Relaxed structures: amorphous Co66Nb18Ta16

A learned potential made each cell by melting and quenching, and DFT then relaxed it at 0 K.

A cell of the glass, with its volume free (Co66Nb18Ta16), relaxed in r2SCAN:
100
Lattice="10.9576 0 0 0 10.9576 0 0 0 10.9576" pbc="T T T"
Co 2.593 3.254 0.058
Ta 6.271 8.511 0.268
Ta 9.484 5.191 0.43
Co 8.959 2.857 0.471
Nb 6.676 1.783 0.931
Co 0.444 6.94 0.87
Nb 0.037 10.088 0.896
Co 4.895 3.905 0.959
Ta 3.729 1.436 1.11
Ta 0.608 1.887 1.424
Co 0.86 4.43 1.386
Co 4.041 8.353 1.434
Co 5.34 10.554 1.547
Co 2.46 10.338 1.598
Co 9.22 0.881 1.683
Ta 3.011 5.867 1.708
Co 7.306 4.422 1.823
Co 5.693 6.357 1.829
Co 8.228 9.625 1.808
Co 1.833 8.163 2.357
Co 2.967 3.398 2.536
Nb 8.245 6.817 2.458
Co 10.298 8.489 2.586
Co 9.65 3.895 2.756
Co 6.113 8.594 2.772
Co 5.212 2.088 3.026
Co 7.955 2.357 3.117
Nb 0.195 6.041 3.178
Nb 6.847 0.087 3.466
Nb 5.238 4.56 3.513
Co 3.978 7.125 3.614
Nb 2.702 1.042 3.716
Co 1.131 9.973 3.703
Nb 4.01 9.604 3.752
Nb 0.812 3.107 4.035
Co 8.218 8.803 4.027
Ta 9.801 10.867 3.952
Co 2.448 5.141 4.113
Co 7.959 4.686 4.222
Ta 6.254 7.029 4.635
Co 1.998 8.03 4.722
Co 10.321 7.822 4.759
Co 3.874 3.006 4.898
Co 9.372 2.382 5.041
Co 5.044 0.697 5.167
Co 6.094 9.396 5.211
Co 10.371 4.827 5.257
Co 0.774 0.953 5.351
Ta 6.607 2.757 5.409
Co 8.541 6.561 5.622
Co 7.578 0.432 5.807
Co 3.94 5.81 5.788
Co 2.534 10.155 5.86
Co 0.241 9.543 5.982
Co 1.953 3.785 6.147
Co 6.482 5.246 6.327
Nb 1.398 6.302 6.289
Ta 8.436 9.053 6.449
Ta 3.988 8.089 6.494
Co 8.568 4.232 6.606
Co 9.788 0.342 6.721
Nb 3.27 1.324 6.763
Co 6.49 7.656 7.014
Ta 0.011 2.622 7.149
Co 10.355 7.513 7.104
Nb 4.381 3.906 7.187
Co 8.413 2.108 7.402
Ta 5.672 10.214 7.422
Co 6.035 1.611 7.504
Co 1.643 8.594 7.643
Co 1.058 0.235 7.667
Co 10.592 5.051 7.675
Co 6.777 3.794 8.217
Co 1.982 4.766 8.283
Co 3.232 10.121 8.334
Co 7.988 10.905 8.277
Ta 8.521 6.376 8.353
Co 2.369 2.545 8.543
Co 3.147 6.696 8.499
Nb 5.674 6.184 8.659
Nb 10.322 9.49 8.734
Co 7.433 8.662 9.029
Co 9.002 3.787 9.106
Co 4.801 8.493 9.07
Nb 0.422 6.747 9.226
Nb 4.698 1.997 9.524
Co 7.454 1.886 9.576
Co 4.041 4.453 9.597
Ta 9.91 1.21 9.768
Ta 0.445 3.631 9.915
Co 6.116 10.807 9.893
Nb 1.766 0.615 10.014
Co 6.744 4.131 10.455
Co 2.104 5.642 10.517
Nb 2.357 8.39 10.518
Co 4.001 10.265 10.558
Co 4.487 6.55 10.732
Co 8.281 10.489 10.667
Co 7.294 6.358 10.758
Ta 9.229 8.007 10.955

A cell of the glass, with its volume free (Co66Nb18Ta16), relaxed in r2SCAN:
100
Lattice="10.9526 0 0 0 10.9526 0 0 0 10.9526" pbc="T T T"
Co 3.155 8.424 0.062
Co 8.078 6.265 0.196
Nb 5.74 7.639 0.333
Ta 8.465 9.036 0.46
Nb 2.043 2.584 0.588
Ta 5.731 4.294 0.73
Co 0.883 4.914 0.843
Co 0.848 0.509 0.855
Co 4.467 1.958 1.234
Co 7.882 0.762 1.442
Ta 10.345 6.931 1.355
Co 6.167 10.005 1.44
Nb 3.117 10.68 1.435
Co 3.328 4.305 1.602
Co 9.663 4.489 1.639
Ta 2.48 6.673 1.604
Co 10.035 10.345 1.917
Nb 10.213 1.955 2.075
Co 7.386 2.881 2.236
Co 5.007 6.142 2.259
Co 4.406 8.645 2.322
Co 1.364 9.028 2.277
Co 7.045 7.763 2.445
Ta 7.635 5.378 2.773
Ta 5.547 0.774 3.145
Ta 2.538 1.897 3.215
Ta 0.9 4.416 3.203
Co 10 8.389 3.285
Ta 7.961 9.902 3.369
Nb 4.837 3.848 3.533
Co 0.98 7.017 3.466
Co 3.082 5.564 3.797
Co 9.365 3.584 3.861
Co 9.867 5.966 3.942
Co 3.31 10.462 3.94
Co 8.954 1.1 3.95
Nb 0.462 10.595 4.078
Co 5.565 9.168 4.261
Co 0.267 2.143 4.529
Nb 2.986 8 4.478
Nb 5.662 6.601 4.642
Co 8.253 7.595 4.588
Ta 7.252 2.844 4.801
Co 4.666 1.929 5.087
Co 2.429 3.503 5.1
Co 6.928 0.261 5.252
Co 1.325 5.823 5.447
Co 2.311 0.967 5.48
Co 7.829 5.441 5.507
Co 9.154 9.882 5.615
Nb 0.058 8.023 5.681
Nb 10.246 4.524 5.949
Co 3.764 5.369 6.014
Co 2.189 9.459 6.239
Co 5.818 4.246 6.309
Nb 4.57 10.602 6.285
Ta 6.995 8.707 6.392
Nb 9.329 1.364 6.452
Co 4.473 8.117 6.559
Co 0.887 2.215 6.805
Co 0.344 10.759 6.776
Co 6.279 1.831 6.916
Co 9.119 7.594 7.083
Co 8.135 3.515 7.16
Co 1.787 4.411 7.243
Nb 3.724 2.731 7.27
Co 6.014 6.402 7.336
Nb 2.406 6.98 7.444
Co 7.171 10.852 7.622
Co 2.564 0.63 7.744
Co 0.055 6.152 7.988
Co 0.521 8.652 8.183
Co 4.233 5.102 8.318
Ta 8.38 5.658 8.355
Nb 9.269 9.819 8.418
Nb 10.385 3.468 8.458
Co 5.603 9.308 8.482
Co 5.076 0.883 8.788
Ta 6.233 3.411 8.788
Ta 2.873 9.504 8.797
Co 8.414 1.683 8.933
Co 1.866 2.6 8.997
Co 4.448 7.427 9.022
Ta 0.443 0.693 9.138
Co 7.403 7.981 9.112
Nb 1.969 4.831 9.621
Co 6.233 5.76 9.673
Co 9.763 7.569 9.652
Co 4.092 3.15 10.03
Co 7.054 10.579 9.981
Co 3.09 0.839 10.12
Co 1.285 7.08 10.08
Co 10.19 5.271 10.198
Co 4.783 10.087 10.537
Co 9.44 0.482 10.675
Co 10.737 2.792 10.703
Co 3.972 5.842 10.685
Co 6.283 1.754 10.809
Ta 8.346 3.479 10.792
Nb 0.497 9.268 10.802

A cell of the glass, with its volume free (Co66Nb18Ta16), relaxed in r2SCAN:
100
Lattice="10.9521 0 0 0 10.9521 0 0 0 10.9521" pbc="T T T"
Nb 7.679 1.217 0.091
Nb 9.615 5.738 0.113
Co 3.785 8.198 0.078
Ta 1.477 9.357 0.062
Co 8.488 3.565 0.224
Co 0.248 3.727 0.165
Co 6.093 3.41 0.364
Ta 6.228 7.676 0.62
Co 3.513 10.722 0.73
Co 2.659 3.996 0.753
Co 10.118 1.705 1.013
Co 8.605 7.872 1.364
Co 5.572 0.963 1.496
Nb 9.729 10.132 1.454
Co 7.158 10.002 1.606
Co 3.304 1.99 1.787
Nb 3.556 6.486 1.815
Co 0.895 5.188 1.937
Ta 6.986 5.329 1.953
Co 4.943 9.278 1.974
Co 1.428 0.221 2.07
Ta 0.44 7.472 2.098
Co 4.769 4.121 2.208
Co 0.983 2.709 2.256
Co 7.099 2.882 2.362
Co 2.534 8.928 2.358
Co 8.249 1.002 2.624
Co 9.335 6.069 2.61
Ta 9.582 3.664 2.732
Co 3.77 0.027 3.017
Co 0.155 9.581 3.29
Nb 2.642 4.119 3.514
Nb 7.03 8.183 3.514
Co 6.128 10.808 3.582
Ta 10.573 1.057 3.782
Co 5.238 6.318 3.814
Co 2.286 1.604 3.906
Ta 4.954 2.155 3.892
Co 2.561 6.511 3.966
Co 9.611 7.946 3.989
Co 8.502 10.211 4.138
Co 6.443 4.142 4.252
Co 0.064 5.654 4.296
Nb 4.158 8.782 4.405
Co 1.991 10.242 4.378
Ta 8.195 5.902 4.822
Ta 7.947 2.154 4.882
Co 0.654 3.103 4.901
Co 1.131 7.885 4.898
Co 3.914 0.362 5.438
Nb 4.586 4.779 5.743
Ta 10.588 9.712 5.737
Co 3.102 2.775 5.81
Co 1.715 5.07 5.899
Co 8.17 8.571 5.922
Co 1.457 0.932 5.97
Nb 6.357 10.811 5.988
Co 3.382 7.001 6.195
Co 10.085 7.106 6.193
Co 5.628 2.377 6.313
Ta 5.858 7.638 6.262
Co 8.727 0.021 6.521
Co 10.284 1.752 6.469
Nb 9.97 4.341 6.519
Co 7.147 4.368 6.579
Nb 2.364 9.43 6.696
Co 8.151 2.324 7.328
Co 1.182 6.886 7.275
Co 1.314 2.968 7.389
Co 4.703 9.624 7.499
Nb 7.912 6.484 7.65
Nb 3.476 1.102 7.791
Co 5.297 5.712 7.925
Co 2.791 5.212 7.987
Co 7.059 9.353 8.029
Co 4.251 3.432 8.138
Nb 0.585 0.275 8.204
Ta 9.498 9.064 8.305
Co 5.94 1.029 8.379
Co 8.192 0.431 8.746
Co 0.4 4.68 8.742
Co 10.279 6.667 8.669
Nb 3.436 7.643 8.717
Co 0.945 8.685 8.703
Co 8.825 4.552 8.773
Nb 6.621 3.429 8.933
Co 5.84 7.699 9.147
Ta 9.941 2.458 9.276
Co 2.95 10.261 9.29
Co 2.247 3.425 9.503
Co 8.182 7.434 9.857
Nb 5.443 10.161 10.084
Co 10.246 10.852 10.112
Ta 4.473 5.261 10.326
Co 6.97 5.503 10.265
Ta 4.389 2.046 10.414
Ta 1.545 6.202 10.425
Co 8.088 9.596 10.436
Co 10.376 8.174 10.671
Nb 1.488 1.434 10.832

A cell of the glass, with its volume free (Co66Nb18Ta16), relaxed in r2SCAN:
100
Lattice="10.9464 0 0 0 10.9464 0 0 0 10.9464" pbc="T T T"
Co 10.702 8.38 0.242
Co 5.154 9.434 0.151
Nb 7.34 1.464 0.321
Co 9.884 2.015 0.369
Ta 1.272 3.13 0.398
Nb 4.241 2.531 0.724
Ta 2.887 5.596 0.715
Ta 0.63 0.098 0.948
Co 5.361 4.81 0.898
Co 10.177 4.332 1.121
Co 6.192 7.276 1.089
Nb 7.454 9.544 1.366
Co 8.799 7.627 1.486
Co 3.812 7.787 1.556
Ta 3.6 10.514 1.663
Nb 7.788 5.426 1.757
Co 5.875 0.457 1.951
Nb 0.08 6.509 2.048
Co 1.607 8.628 2.045
Co 2.223 1.71 2.106
Co 8.916 0.476 2.27
Co 8.565 2.918 2.263
Co 10.24 9.479 2.35
Co 3.429 3.934 2.614
Ta 6.216 2.964 2.748
Co 5.467 8.963 2.771
Co 1.151 4.236 2.861
Ta 10.791 2.034 3.064
Ta 4.95 5.968 3.145
Co 2.366 6.5 3.225
Co 4.192 1.7 3.408
Co 7.018 7.341 3.36
Co 9.77 4.485 3.513
Co 3.233 8.603 3.799
Nb 1.79 10.725 3.84
Co 9.177 6.656 3.911
Co 8.575 8.882 3.942
Co 7.321 4.826 4.086
Co 0.432 8.291 4.054
Nb 7.185 0.096 4.18
Co 4.657 10.626 4.253
Co 2.085 2.337 4.361
Co 4.81 3.669 4.645
Co 9.9 10.626 4.737
Co 0.353 5.957 4.757
Nb 8.635 2.664 5.059
Ta 2.557 4.636 5.085
Co 0.171 3.647 5.234
Nb 5.298 8.383 5.34
Co 6.128 1.868 5.416
Co 4.802 5.824 5.736
Nb 7.335 6.634 5.888
Nb 2.208 7.31 5.889
Co 1.1 9.619 5.876
Nb 0.438 1.227 5.954
Co 9.218 5.097 5.963
Ta 3.655 1.309 6.06
Co 6.706 4.059 6.123
Co 7.763 9.337 6.075
Co 3.375 9.697 6.118
Nb 10.039 7.858 6.185
Co 5.806 10.595 6.541
Co 1.814 3.06 7.026
Ta 8.696 0.546 7.127
Co 4.656 3.533 7.09
Co 10.047 2.952 7.265
Co 3.146 5.206 7.454
Co 4.149 7.482 7.51
Ta 0.235 5.331 7.575
Co 10.675 10.156 7.573
Co 2.051 0.317 7.75
Co 5.815 5.631 7.884
Co 6.437 8.053 7.878
Nb 6.132 1.7 7.97
Co 8.535 6.66 8.043
Co 1.935 8.779 7.959
Ta 8.124 4.207 8.18
Co 8.756 8.968 8.191
Nb 4.128 10.054 8.525
Co 10.896 7.8 8.795
Ta 3.374 2.306 8.932
Co 2.299 6.651 8.937
Ta 0.31 1.618 9.011
Co 8.622 1.894 9.175
Co 1.787 4.207 9.245
Nb 6.845 10.226 9.187
Co 4.202 4.788 9.544
Co 0.831 10.103 9.572
Co 10.254 3.871 9.659
Co 6.014 3.306 9.808
Co 6.804 5.711 10.027
Nb 4.832 7.267 9.95
Co 7.567 8.004 10.145
Nb 9.383 10.426 10.17
Co 5.125 0.758 10.284
Ta 9.339 6.181 10.3
Co 2.557 0.565 10.441
Co 0.725 5.938 10.523
Ta 2.295 8.538 10.646
Co 8.12 3.814 10.855
